Relaxed surfaces of Cu2BeGeSe4 (I-4)

Miller indices refer to the conventional cell with roughly a = 5.4 Å, c = 10.7 Å. A slab's termination, or an adsorbate's site, needn't be the most stable one. Unless it was free, the lattice is the bulk crystal's, which may come from another functional.

A (110) slab (6 Be, 12 Cu, 6 Ge and 24 Se atoms), relaxed in r2SCAN+rVV10:
48
Lattice="7.7182 0 0 0 10.4883 0 0 0 25.7173" pbc="T T F"
Se 5.588 1.576 7.018
Se 7.553 6.047 7.676
Ge 3.453 0.768 7.967
Cu 5.767 10.02 8.182
Se 3.812 8.848 8.686
Be 5.857 2.819 8.812
Se 4.032 4.128 8.808
Se 0.29 9.412 8.77
Cu 6.064 7.657 8.902
Se 0.06 3.963 8.98
Cu 2.168 2.697 9.068
Be 0.798 7.302 9.124
Cu 3.935 10.447 10.525
Se 5.796 1.527 10.748
Ge 7.712 0.075 10.854
Ge 3.796 5.253 10.867
Se 1.844 6.645 10.924
Se 1.983 1.406 11.048
Se 5.771 6.602 11.04
Cu 7.69 5.127 11.058
Se 7.621 9.081 12.719
Cu 5.729 2.712 12.798
Be 5.73 7.904 12.809
Se 3.974 9.235 12.777
Be 1.988 2.659 12.909
Se 3.744 3.991 12.941
Cu 1.989 7.957 12.919
Se 0.097 3.837 12.999
Se 1.947 1.358 14.677
Se 5.735 6.65 14.67
Cu 0.028 10.371 14.659
Se 5.874 1.401 14.793
Ge 3.922 0.009 14.851
Ge 0.006 5.319 14.864
Se 1.922 6.771 14.969
Cu 3.783 5.203 15.192
Be 6.92 2.058 16.594
Cu 5.55 7.941 16.649
Se 7.659 9.208 16.738
Cu 1.654 2.413 16.815
Se 7.429 4.168 16.947
Be 1.861 8.064 16.905
Se 3.686 9.373 16.909
Se 3.907 3.604 17.031
Cu 1.951 4.776 17.535
Ge 4.265 6.012 17.75
Se 0.165 0.803 18.042
Se 2.13 6.821 18.7

A (001) slab (6 Be, 12 Cu, 6 Ge and 24 Se atoms), relaxed in r2SCAN+rVV10 with the first 20 atoms held:
48
Lattice="5.4576 0 0 0 10.9152 0 0 0 29.8725" pbc="T T F"
Cu 0 0 12.314
Ge 2.729 2.729 12.314
Cu 0 5.458 12.314
Ge 2.729 8.186 12.314
Se 4.158 1.454 13.697
Se 1.3 4.004 13.697
Se 4.158 6.912 13.697
Se 1.3 9.461 13.697
Cu 2.729 0 14.936
Be 0 2.729 14.936
Cu 2.729 5.458 14.936
Be 0 8.186 14.936
Se 1.275 1.429 16.176
Se 4.183 4.028 16.176
Se 1.275 6.887 16.176
Se 4.183 9.486 16.176
Ge 0 0 17.558
Cu 2.729 2.729 17.558
Ge 0 5.458 17.558
Cu 2.729 8.186 17.558
Ge 0.495 0.777 7.3
Cu 1.936 2.588 7.748
Se 4.473 6.268 8.253
Se 3.84 1.366 8.372
Se 1.09 4.68 8.35
Se 1.266 9.696 8.352
Cu 0.069 2.776 9.484
Cu 5.332 8.026 9.529
Be 2.831 5.507 9.633
Be 2.664 10.824 9.648
Se 1.397 1.298 10.915
Se 4.052 4.118 10.899
Se 1.476 6.776 10.905
Se 4.055 9.573 10.878
Se 4.077 1.35 18.899
Se 1.36 4.119 18.963
Se 1.449 9.635 18.969
Se 4.028 6.699 19.052
Be 2.763 0.129 20.152
Cu 5.236 2.862 20.325
Be 2.722 5.255 20.336
Cu 0.121 8.094 20.385
Se 1.646 1.657 21.331
Se 3.978 9.631 21.403
Se 3.487 3.573 21.677
Se 1.427 6.575 21.684
Cu 0.46 10.706 22.192
Ge 1.872 8.767 22.445

A (110) slab (10 Be, 20 Cu, 10 Ge and 40 Se atoms), relaxed in r2SCAN+rVV10 with the first 24 atoms held:
80
Lattice="7.7182 0 0 0 10.4883 0 0 0 33.4356" pbc="T T F"
Se 1.947 1.383 14.679
Se 5.806 6.627 14.679
Cu 0 0 14.788
Ge 3.859 0 14.788
Ge 0 5.244 14.788
Cu 3.859 5.244 14.788
Se 5.771 1.383 14.898
Se 1.912 6.627 14.898
Cu 1.93 2.622 16.718
Be 5.789 2.622 16.718
Se 3.968 3.861 16.735
Se 7.609 3.861 16.7
Be 1.93 7.866 16.718
Cu 5.789 7.866 16.718
Se 0.109 9.106 16.735
Se 3.75 9.106 16.7
Se 5.806 1.383 18.538
Se 1.947 6.627 18.538
Ge 0 0 18.647
Cu 3.859 0 18.647
Cu 0 5.244 18.647
Ge 3.859 5.244 18.647
Se 1.912 1.383 18.757
Se 5.771 6.627 18.757
Se 5.599 1.53 7
Se 7.547 6.013 7.64
Ge 3.463 0.723 7.946
Cu 5.766 9.984 8.178
Se 3.811 8.795 8.645
Se 4.04 4.105 8.742
Be 5.861 2.784 8.788
Se 0.282 9.363 8.79
Se 0.067 3.922 8.935
Cu 6.063 7.618 8.881
Cu 2.183 2.663 9.049
Be 0.783 7.25 9.108
Cu 3.944 10.381 10.496
Se 5.798 1.469 10.733
Ge 3.81 5.24 10.793
Ge 7.713 0.03 10.87
Se 1.845 6.62 10.903
Se 1.992 1.349 11.017
Cu 7.698 5.097 11.001
Se 5.79 6.584 11.03
Be 1.975 2.625 12.848
Cu 5.736 2.574 12.832
Se 3.768 3.903 12.804
Be 5.765 7.876 12.824
Se 7.611 9.132 12.816
Se 3.968 9.176 12.755
Se 0.077 3.774 12.916
Cu 1.945 7.94 12.899
Cu 5.774 2.696 20.537
Se 7.641 9.019 20.52
Be 1.954 2.632 20.611
Se 0.107 3.888 20.619
Cu 1.982 7.818 20.604
Be 5.743 7.869 20.587
Se 3.95 9.147 20.632
Se 3.75 3.932 20.681
Se 1.929 1.339 22.406
Se 5.726 6.593 22.419
Cu 0.02 10.341 22.434
Se 5.873 1.376 22.532
Ge 0.005 5.274 22.566
Ge 3.908 10.484 22.642
Se 1.92 6.713 22.702
Cu 3.774 5.136 22.939
Be 6.935 2.006 24.327
Cu 5.535 7.907 24.387
Se 7.651 9.166 24.501
Cu 1.656 2.374 24.555
Se 7.436 4.119 24.646
Be 1.857 8.028 24.647
Se 3.679 9.349 24.693
Se 3.908 3.55 24.791
Cu 1.952 4.74 25.257
Ge 4.255 5.967 25.489
Se 0.171 0.769 25.795
Se 2.119 6.775 26.436
